Relaxed structures from a DFT study of AlH adsorbed on W(110)

They can include metastable forms and reference structures, such as a clean host or a free molecule. Learned potentials proposed many of the starting structures, and made any amorphous part.

A slab (AlHW64), relaxed in rev-vdW-DF2 with the first 32 atoms held:
66
Lattice="10.9878 0 0 -3.6626 10.3594 0 0 0 22.5" pbc="T T F"
W 0 0 6
W 2.747 0 6
W 5.494 0 6
W 8.241 0 6
W -0.916 2.59 6
W 1.831 2.59 6
W 4.578 2.59 6
W 7.325 2.59 6
W -1.831 5.18 6
W 0.916 5.18 6
W 3.663 5.18 6
W 6.41 5.18 6
W -2.747 7.769 6
W 0 7.769 6
W 2.747 7.769 6
W 5.494 7.769 6
W 0.916 1.295 8.243
W 3.663 1.295 8.243
W 6.41 1.295 8.243
W 9.156 1.295 8.243
W 0 3.885 8.243
W 2.747 3.885 8.243
W 5.494 3.885 8.243
W 8.241 3.885 8.243
W -0.916 6.475 8.243
W 1.831 6.475 8.243
W 4.578 6.475 8.243
W 7.325 6.475 8.243
W -1.831 9.064 8.243
W 0.916 9.064 8.243
W 3.663 9.064 8.243
W 6.41 9.064 8.243
W 5.497 0.003 10.491
W 8.247 0.009 10.476
W -0.915 2.59 10.494
W 1.835 2.583 10.491
W 4.578 2.592 10.485
W 7.322 2.595 10.491
W 0.908 5.168 10.473
W 3.654 5.183 10.492
W 6.401 5.186 10.491
W 9.149 5.18 10.491
W -2.745 7.77 10.485
W 0.007 7.763 10.492
W 2.75 7.773 10.476
W 5.496 7.773 10.491
W -3.656 10.357 10.491
W -0.907 10.353 10.491
W -0.011 3.868 12.644
W 2.752 3.859 12.649
W -0.941 6.471 12.649
W 0.919 1.288 12.659
W 3.666 1.291 12.659
W 6.399 1.314 12.655
W 9.156 1.294 12.651
W 5.487 3.899 12.661
W 8.234 3.885 12.659
W 1.796 6.424 12.705
W 4.585 6.491 12.686
W 7.32 6.476 12.659
W -1.815 9.062 12.661
W 0.929 9.077 12.685
W 3.693 9.108 12.675
W 6.431 9.061 12.655
H 1.738 6.364 14.568
Al 2.774 7.799 14.677

A slab (AlHW64), relaxed in rev-vdW-DF2 with the first 32 atoms held:
66
Lattice="10.9878 0 0 -3.6626 10.3594 0 0 0 22.5" pbc="T T F"
W 0 0 6
W 2.747 0 6
W 5.494 0 6
W 8.241 0 6
W -0.916 2.59 6
W 1.831 2.59 6
W 4.578 2.59 6
W 7.325 2.59 6
W -1.831 5.18 6
W 0.916 5.18 6
W 3.663 5.18 6
W 6.41 5.18 6
W -2.747 7.769 6
W 0 7.769 6
W 2.747 7.769 6
W 5.494 7.769 6
W 0.916 1.295 8.243
W 3.663 1.295 8.243
W 6.41 1.295 8.243
W 9.156 1.295 8.243
W 0 3.885 8.243
W 2.747 3.885 8.243
W 5.494 3.885 8.243
W 8.241 3.885 8.243
W -0.916 6.475 8.243
W 1.831 6.475 8.243
W 4.578 6.475 8.243
W 7.325 6.475 8.243
W -1.831 9.064 8.243
W 0.916 9.064 8.243
W 3.663 9.064 8.243
W 6.41 9.064 8.243
W 5.494 0.001 10.491
W 8.229 0.008 10.498
W 10.981 0.002 10.494
W 1.825 2.58 10.484
W 4.568 2.597 10.485
W 7.325 2.589 10.49
W 10.069 2.592 10.489
W -1.823 5.178 10.487
W 0.931 5.169 10.503
W 3.67 5.189 10.484
W 6.425 5.191 10.466
W -2.747 7.769 10.493
W 0.005 7.762 10.487
W 2.744 7.772 10.489
W 5.49 7.775 10.494
W -0.921 10.342 10.466
W 3.628 1.23 12.627
W 5.543 3.939 12.627
W 7.326 6.479 12.645
W -1.835 9.062 12.645
W 0.892 1.295 12.653
W 6.386 1.312 12.712
W 9.14 1.297 12.662
W -0.006 3.886 12.668
W 8.266 3.886 12.658
W -0.914 6.473 12.657
W 1.828 6.48 12.668
W 4.57 6.497 12.653
W 0.923 9.04 12.658
W 3.656 9.08 12.662
W 6.41 9.064 12.666
W 2.727 3.899 12.778
Al 4.323 2.77 14.623
H 2.777 3.866 14.605

A slab (AlHW64), relaxed in rev-vdW-DF2 with the first 32 atoms held:
66
Lattice="10.9878 0 0 -3.6626 10.3594 0 0 0 22.5" pbc="T T F"
W 0 0 6
W 2.747 0 6
W 5.494 0 6
W 8.241 0 6
W -0.916 2.59 6
W 1.831 2.59 6
W 4.578 2.59 6
W 7.325 2.59 6
W -1.831 5.18 6
W 0.916 5.18 6
W 3.663 5.18 6
W 6.41 5.18 6
W -2.747 7.769 6
W 0 7.769 6
W 2.747 7.769 6
W 5.494 7.769 6
W 0.916 1.295 8.243
W 3.663 1.295 8.243
W 6.41 1.295 8.243
W 9.156 1.295 8.243
W 0 3.885 8.243
W 2.747 3.885 8.243
W 5.494 3.885 8.243
W 8.241 3.885 8.243
W -0.916 6.475 8.243
W 1.831 6.475 8.243
W 4.578 6.475 8.243
W 7.325 6.475 8.243
W -1.831 9.064 8.243
W 0.916 9.064 8.243
W 3.663 9.064 8.243
W 6.41 9.064 8.243
W 0.006 0 10.489
W 5.494 0.004 10.489
W 8.248 0.01 10.467
W -0.915 2.59 10.487
W 1.833 2.585 10.489
W 4.578 2.59 10.49
W 7.323 2.595 10.489
W 0.909 5.17 10.467
W 3.663 5.176 10.489
W 6.401 5.186 10.494
W 9.151 5.18 10.489
W -2.747 7.769 10.49
W -0.003 7.768 10.489
W 2.747 7.769 10.487
W 5.498 7.771 10.489
W -0.907 10.353 10.494
W 9.15 1.286 12.64
W 0.006 3.893 12.64
W 0.915 1.295 12.657
W 3.665 1.284 12.658
W 6.397 1.302 12.662
W 2.76 3.878 12.662
W 5.491 3.896 12.658
W 8.242 3.885 12.656
W 1.798 6.427 12.652
W -0.926 6.485 12.662
W 4.554 6.493 12.713
W 7.314 6.474 12.658
W 0.941 9.046 12.713
W -1.82 9.065 12.658
W 3.696 9.111 12.652
W 6.42 9.055 12.662
Al 2.746 7.769 14.726
H 2.746 7.771 16.317
